Relaxed structures: P63/mmc Hf3Al3C5(0001) on Pnnm FeSe2(010)

7 cells of Hf3Al3C5(0001) on 4 of FeSe2(010), with [1-100] along [101]; the film is strained by +4.3% and −1.8% in the plane and −0.6% along its normal. The learned potential PET-MAD placed the film on the substrate, for up to three pairs of terminations. DFT then relaxed up to 6 Å on each side of the interface, with the rest of the substrate held and the rest of the film rigid, and the same atoms of each slab alone.

The interface (21 Al, 35 C, 32 Fe, 21 Hf and 64 Se atoms), relaxed in r2SCAN+rVV10:
173
Lattice="3.5716 4.7704 0 -10.7149 4.7704 0 0 0 50.4" pbc="T T F"
Se -7.144 3.744 7.303
Se -3.573 3.744 7.303
Se -0.001 3.744 7.303
Se -7.144 8.515 7.303
Fe -5.359 2.478 8.204
Fe -1.788 2.478 8.204
Fe 1.784 2.478 8.204
Fe -5.359 7.248 8.204
Se -0.001 1.02 8.78
Se -7.145 5.79 8.78
Se -3.573 5.79 8.78
Se -0.001 5.79 8.78
Se -5.359 3.416 10.212
Se -1.788 3.416 10.212
Se 1.784 3.416 10.212
Se -5.36 8.186 10.212
Fe -7.145 4.764 10.965
Fe -3.573 4.764 10.965
Fe -0.001 4.764 10.965
Fe -7.145 9.534 10.965
Se -1.788 1.367 11.713
Se -8.931 6.138 11.713
Se -5.36 6.138 11.713
Se -1.788 6.138 11.713
Se -7.143 3.752 13.082
Se -3.572 3.752 13.082
Se 0 3.752 13.082
Se -7.143 8.523 13.082
Fe -5.357 2.385 13.832
Fe -1.786 2.385 13.832
Fe 1.786 2.385 13.832
Fe -5.358 7.156 13.832
Se 0 1.018 14.582
Se -7.143 5.788 14.582
Se -3.572 5.788 14.582
Se 0 5.788 14.582
Se -5.358 3.403 15.954
Se -1.786 3.403 15.954
Se 1.786 3.403 15.954
Se -5.358 8.174 15.954
Fe 0 0 16.705
Fe -7.143 4.77 16.705
Fe -3.572 4.77 16.705
Fe 0 4.77 16.705
Se -1.786 1.367 17.455
Se -8.929 6.137 17.455
Se -5.357 6.137 17.455
Se -1.786 6.137 17.455
Se -7.143 3.752 18.827
Se -3.572 3.752 18.827
Se 0 3.752 18.827
Se -7.143 8.523 18.827
Fe -5.357 2.385 19.577
Fe -1.786 2.385 19.577
Fe 1.786 2.385 19.577
Fe -5.358 7.156 19.577
Se 0 1.018 20.327
Se -7.143 5.788 20.327
Se -3.572 5.788 20.327
Se 0 5.788 20.327
Se -5.358 3.403 21.699
Se -1.786 3.403 21.699
Se 1.786 3.403 21.699
Se -5.358 8.174 21.699
Fe 0 0 22.45
Fe -7.143 4.77 22.45
Fe -3.572 4.77 22.45
Fe 0 4.77 22.45
Se -1.786 1.367 23.2
Se -8.929 6.137 23.2
Se -5.357 6.137 23.2
Se -1.786 6.137 23.2
Se -0.004 3.741 24.553
Se -7.148 3.779 24.582
Se -3.576 3.764 24.563
Se -7.149 8.522 24.568
Fe -5.369 2.411 25.347
Fe -1.795 2.379 25.32
Fe 1.777 2.372 25.314
Fe -5.352 7.176 25.344
Se -0.011 5.803 26.043
Se -0.007 0.993 26.07
Se -7.149 5.845 26.104
Se -3.574 5.838 26.057
Se 1.769 3.39 27.404
Se -1.816 3.453 27.382
Se -5.386 3.559 27.44
Se -5.318 8.237 27.51
Fe 0 4.749 28.022
Fe -3.572 4.804 28.056
Fe -7.149 4.867 28.232
Fe -7.161 9.462 28.174
Se -1.806 1.183 28.89
Se -5.265 6.132 28.95
Se -9.133 6.075 28.998
Se -1.69 5.912 29.139
Al -6.924 8.635 30.949
Al -7.417 5.084 31.026
Al -2.308 1.07 31.205
Al 0.788 2.372 31.159
Al -4.921 2.997 31.162
Al -1.839 4.479 31.162
Al -4.424 6.499 31.208
C 0.067 4.203 31.84
C -3.027 2.875 31.864
C -5.57 4.83 31.907
C -8.072 6.948 31.932
C -5.073 8.324 31.888
C -0.442 0.836 31.977
C -2.562 6.257 32.033
Hf -1.165 2.596 33.404
Hf -6.807 3.295 33.408
Hf 1.918 3.969 33.371
Hf -3.741 4.668 33.408
Hf -9.338 5.323 33.372
Hf -0.694 6.014 33.428
Hf -6.316 6.706 33.37
C 0.708 2.391 34.644
C -1.846 4.429 34.641
C -7.459 5.114 34.648
C 1.219 5.797 34.635
C -6.947 8.516 34.644
C -4.913 3.059 34.655
C -4.414 6.472 34.657
Hf -0.489 0.786 36.004
Hf -3.046 2.832 36.006
Hf 0.024 4.191 35.999
Hf -5.6 4.885 36.003
Hf -2.541 6.245 36.02
Hf -8.15 6.92 36.001
Hf -5.092 8.28 36.002
C -1.18 2.603 37.337
C -6.792 3.284 37.337
C 1.882 3.966 37.337
C -3.731 4.647 37.337
C -9.344 5.329 37.337
C -0.67 6.01 37.337
C -6.282 6.692 37.337
Hf 0.708 2.38 38.619
Hf -4.905 3.062 38.619
Hf -1.843 4.425 38.619
Hf -7.456 5.106 38.619
Hf 1.218 5.788 38.619
Hf -4.395 6.469 38.619
Hf -6.946 8.514 38.619
C -0.508 0.778 40.002
C -3.06 2.823 40.002
C 0.002 4.186 40.002
C -5.611 4.867 40.002
C -2.549 6.23 40.002
C -8.162 6.912 40.002
C -5.1 8.275 40.002
Al -1.187 2.593 40.899
Al -6.799 3.275 40.899
Al 1.875 3.956 40.899
Al -3.738 4.638 40.899
Al -9.35 5.319 40.899
Al -0.676 6.001 40.899
Al -6.289 6.682 40.899
C -1.174 2.598 42.861
C -6.787 3.279 42.861
C 1.887 3.961 42.861
C -3.725 4.642 42.861
C -9.338 5.323 42.861
C -0.664 6.005 42.861
C -6.277 6.686 42.861
Al -0.54 0.765 43.062
Al -3.091 2.809 43.062
Al -0.029 4.172 43.062
Al -5.642 4.854 43.062
Al -2.581 6.217 43.062
Al -8.193 6.898 43.062
Al -5.132 8.261 43.062

The strained slab of P63/mmc Hf3Al3C5(0001) alone (21 Al, 35 C and 21 Hf atoms), relaxed in r2SCAN+rVV10:
77
Lattice="3.5716 4.7704 0 -10.7149 4.7704 0 0 0 25.6" pbc="T T F"
Al -2.359 1.073 6.871
Al 0.703 2.436 6.87
Al -4.91 3.117 6.87
Al -1.849 4.481 6.87
Al -7.461 5.162 6.87
Al -4.4 6.525 6.87
Al -6.951 8.569 6.87
C -0.466 0.852 7.42
C -3.017 2.896 7.419
C 0.044 4.259 7.42
C -5.568 4.941 7.42
C -2.507 6.304 7.42
C -8.119 6.985 7.42
C -5.058 8.348 7.421
Hf -1.215 2.635 9.093
Hf -6.828 3.316 9.093
Hf 1.846 3.998 9.093
Hf -3.766 4.679 9.093
Hf -9.379 5.361 9.093
Hf -0.705 6.042 9.093
Hf -6.317 6.724 9.093
C 0.682 2.416 10.264
C -4.931 3.098 10.264
C -1.869 4.461 10.264
C -7.482 5.142 10.264
C 1.192 5.824 10.264
C -4.42 6.505 10.264
C -6.972 8.55 10.264
Hf -0.513 0.82 11.644
Hf -3.065 2.864 11.644
Hf -0.003 4.227 11.644
Hf -5.616 4.908 11.644
Hf -2.554 6.271 11.644
Hf -8.167 6.953 11.644
Hf -5.106 8.316 11.644
C -1.192 2.635 12.965
C -6.805 3.316 12.965
C 1.869 3.998 12.965
C -3.744 4.679 12.965
C -9.356 5.361 12.965
C -0.682 6.042 12.965
C -6.295 6.724 12.965
Hf 0.695 2.412 14.247
Hf -4.918 3.094 14.247
Hf -1.856 4.457 14.247
Hf -7.469 5.138 14.247
Hf 1.205 5.82 14.247
Hf -4.407 6.501 14.247
Hf -6.958 8.546 14.247
C -0.521 0.81 15.63
C -3.072 2.855 15.63
C -0.011 4.218 15.63
C -5.623 4.899 15.63
C -2.562 6.262 15.63
C -8.174 6.944 15.63
C -5.113 8.307 15.63
Al -1.199 2.625 16.527
Al -6.812 3.307 16.527
Al 1.862 3.988 16.527
Al -3.75 4.67 16.527
Al -9.363 5.351 16.527
Al -0.689 6.033 16.527
Al -6.301 6.714 16.527
C -1.187 2.629 18.489
C -6.799 3.311 18.489
C 1.875 3.992 18.489
C -3.738 4.674 18.489
C -9.351 5.355 18.489
C -0.677 6.037 18.489
C -6.289 6.718 18.489
Al -0.552 0.797 18.69
Al -3.103 2.841 18.69
Al -0.042 4.204 18.69
Al -5.655 4.886 18.69
Al -2.593 6.249 18.69
Al -8.206 6.93 18.69
Al -5.144 8.293 18.69

The interface (21 Al, 35 C, 32 Fe, 21 Hf and 64 Se atoms), relaxed in r2SCAN+rVV10:
173
Lattice="3.5716 4.7704 0 -10.7149 4.7704 0 0 0 50.4" pbc="T T F"
Se -7.144 3.744 7.104
Se -3.573 3.744 7.104
Se -0.001 3.744 7.104
Se -7.144 8.515 7.104
Fe -5.359 2.478 8.005
Fe -1.788 2.478 8.005
Fe 1.784 2.478 8.005
Fe -5.359 7.248 8.005
Se -0.001 1.02 8.581
Se -7.145 5.79 8.581
Se -3.573 5.79 8.581
Se -0.001 5.79 8.581
Se -5.359 3.416 10.014
Se -1.788 3.416 10.014
Se 1.784 3.416 10.014
Se -5.36 8.186 10.014
Fe -7.145 4.764 10.767
Fe -3.573 4.764 10.767
Fe -0.001 4.764 10.767
Fe -7.145 9.534 10.767
Se -1.788 1.367 11.514
Se -8.931 6.138 11.514
Se -5.36 6.138 11.514
Se -1.788 6.138 11.514
Se -7.143 3.752 12.883
Se -3.572 3.752 12.883
Se 0 3.752 12.883
Se -7.143 8.523 12.883
Fe -5.357 2.385 13.633
Fe -1.786 2.385 13.633
Fe 1.786 2.385 13.633
Fe -5.358 7.156 13.633
Se 0 1.018 14.384
Se -7.143 5.788 14.384
Se -3.572 5.788 14.384
Se 0 5.788 14.384
Se -5.358 3.403 15.756
Se -1.786 3.403 15.756
Se 1.786 3.403 15.756
Se -5.358 8.174 15.756
Fe 0 0 16.506
Fe -7.143 4.77 16.506
Fe -3.572 4.77 16.506
Fe 0 4.77 16.506
Se -1.786 1.367 17.256
Se -8.929 6.137 17.256
Se -5.357 6.137 17.256
Se -1.786 6.137 17.256
Se -7.143 3.752 18.628
Se -3.572 3.752 18.628
Se 0 3.752 18.628
Se -7.143 8.523 18.628
Fe -5.357 2.385 19.378
Fe -1.786 2.385 19.378
Fe 1.786 2.385 19.378
Fe -5.358 7.156 19.378
Se 0 1.018 20.129
Se -7.143 5.788 20.129
Se -3.572 5.788 20.129
Se 0 5.788 20.129
Se -5.358 3.403 21.501
Se -1.786 3.403 21.501
Se 1.786 3.403 21.501
Se -5.358 8.174 21.501
Fe 0 0 22.251
Fe -7.143 4.77 22.251
Fe -3.572 4.77 22.251
Fe 0 4.77 22.251
Se -1.786 1.367 23.001
Se -8.929 6.137 23.001
Se -5.357 6.137 23.001
Se -1.786 6.137 23.001
Se -7.148 3.747 24.368
Se -3.576 3.747 24.367
Se 0 3.756 24.366
Se -7.14 8.526 24.369
Fe -1.783 2.387 25.13
Fe 1.787 2.392 25.115
Fe -1.792 7.142 25.12
Fe -5.362 7.15 25.14
Se 0.006 1.041 25.865
Se -7.149 5.801 25.857
Se -3.58 5.793 25.865
Se 0 5.812 25.87
Se 1.789 3.45 27.239
Se -5.377 3.391 27.254
Se -1.771 3.45 27.259
Se -5.373 8.215 27.288
Fe 0.015 0.075 27.903
Fe -7.172 4.819 27.873
Fe -3.575 4.798 27.885
Fe 0.001 4.831 27.906
Se -1.739 1.317 28.769
Se -5.399 5.949 28.766
Se -1.852 6.136 28.813
Se -8.89 6.206 28.778
Al -8.558 7.366 31.334
Al -0.933 1.278 31.352
Al -5.951 5.388 31.399
Al -2.882 6.728 31.403
Al -0.381 4.664 31.531
Al -5.462 8.765 31.513
Al -3.44 3.303 31.552
C -7.418 8.963 31.63
C 0.237 2.824 31.689
C -5.359 3.545 31.725
C -2.31 4.873 31.737
C -7.884 5.557 31.723
C -4.804 6.947 31.743
C -2.844 1.466 31.78
Al -7.401 8.978 33.635
Al -2.784 1.477 33.717
Al 0.276 2.825 33.66
Al -5.352 3.546 33.687
Al -2.283 4.905 33.702
Al -7.875 5.588 33.678
Al -4.812 6.936 33.694
C -0.92 1.24 34.57
C -3.48 3.298 34.578
C -0.417 4.647 34.575
C -6.024 5.345 34.586
C -2.961 6.706 34.588
C -8.577 7.384 34.559
C -5.524 8.748 34.553
Hf -1.628 3.053 35.966
Hf -7.246 3.736 35.967
Hf 1.43 4.407 35.962
Hf -4.184 5.096 35.974
Hf -9.799 5.771 35.958
Hf -1.122 6.463 35.974
Hf -6.735 7.143 35.961
C -2.808 1.464 37.244
C 0.253 2.828 37.244
C -5.359 3.509 37.244
C -2.298 4.872 37.244
C -7.911 5.553 37.244
C -4.849 6.916 37.244
C -7.4 8.961 37.244
Hf -0.933 1.239 38.597
Hf -3.485 3.283 38.597
Hf -0.423 4.646 38.597
Hf -6.036 5.328 38.597
Hf -2.974 6.691 38.597
Hf -8.587 7.372 38.597
Hf -5.525 8.735 38.597
C -1.611 3.054 39.96
C -7.223 3.735 39.96
C 1.451 4.417 39.96
C -4.162 5.098 39.96
C -9.774 5.779 39.96
C -1.1 6.461 39.96
C -6.713 7.143 39.96
Hf -2.778 1.47 41.135
Hf 0.284 2.833 41.135
Hf -5.329 3.515 41.135
Hf -2.268 4.878 41.135
Hf -7.88 5.559 41.135
Hf -4.819 6.922 41.135
Hf -7.37 8.967 41.135
C -0.971 1.212 42.851
C -3.522 3.256 42.851
C -0.461 4.619 42.851
C -6.074 5.3 42.851
C -3.012 6.663 42.851
C -8.625 7.345 42.851
C -5.563 8.708 42.851
Al -1.625 3.038 43.319
Al -7.237 3.72 43.319
Al 1.437 4.401 43.319
Al -4.176 5.083 43.319
Al -9.788 5.764 43.319
Al -1.114 6.446 43.319
Al -6.727 7.127 43.319

The strained slab of P63/mmc Hf3Al3C5(0001) alone (21 Al, 35 C and 21 Hf atoms), relaxed in r2SCAN+rVV10:
77
Lattice="3.5716 4.7704 0 -10.7149 4.7704 0 0 0 25.6" pbc="T T F"
Al -0.892 1.271 6.901
Al -3.444 3.316 6.901
Al -0.382 4.68 6.901
Al -5.995 5.362 6.901
Al -2.933 6.724 6.901
Al -8.546 7.406 6.901
Al -5.483 8.768 6.901
C -2.815 1.481 7.097
C 0.245 2.844 7.096
C -5.367 3.526 7.096
C -2.306 4.888 7.096
C -7.918 5.571 7.096
C -4.856 6.933 7.096
C -7.407 8.977 7.096
Al -2.789 1.491 9.062
Al 0.272 2.854 9.062
Al -5.34 3.535 9.062
Al -2.279 4.898 9.062
Al -7.891 5.58 9.062
Al -4.83 6.943 9.062
Al -7.381 8.987 9.062
C -0.924 1.255 9.949
C -3.475 3.3 9.949
C -0.413 4.663 9.949
C -6.026 5.344 9.949
C -2.964 6.707 9.949
C -8.577 7.389 9.949
C -5.516 8.752 9.949
Hf -1.63 3.058 11.345
Hf -7.243 3.739 11.345
Hf 1.431 4.421 11.345
Hf -4.181 5.102 11.345
Hf -9.794 5.784 11.345
Hf -1.12 6.465 11.345
Hf -6.732 7.147 11.345
C -2.805 1.472 12.623
C 0.256 2.835 12.623
C -5.356 3.516 12.623
C -2.295 4.879 12.623
C -7.908 5.561 12.623
C -4.846 6.923 12.623
C -7.398 8.968 12.623
Hf -0.93 1.246 13.976
Hf -3.482 3.29 13.976
Hf -0.42 4.653 13.976
Hf -6.033 5.335 13.976
Hf -2.971 6.698 13.976
Hf -8.584 7.379 13.976
Hf -5.522 8.742 13.976
C -1.608 3.061 15.339
C -7.22 3.742 15.339
C 1.454 4.424 15.339
C -4.159 5.105 15.339
C -9.771 5.787 15.339
C -1.097 6.468 15.339
C -6.71 7.15 15.339
Hf -2.775 1.478 16.514
Hf 0.286 2.841 16.514
Hf -5.326 3.522 16.514
Hf -2.265 4.885 16.514
Hf -7.877 5.566 16.514
Hf -4.816 6.929 16.514
Hf -7.367 8.974 16.514
C -0.968 1.219 18.23
C -3.52 3.263 18.23
C -0.458 4.626 18.23
C -6.071 5.308 18.23
C -3.009 6.67 18.23
C -8.622 7.352 18.23
C -5.561 8.715 18.23
Al -1.622 3.045 18.698
Al -7.234 3.727 18.698
Al 1.44 4.408 18.698
Al -4.173 5.09 18.698
Al -9.786 5.771 18.698
Al -1.112 6.453 18.698
Al -6.724 7.134 18.698
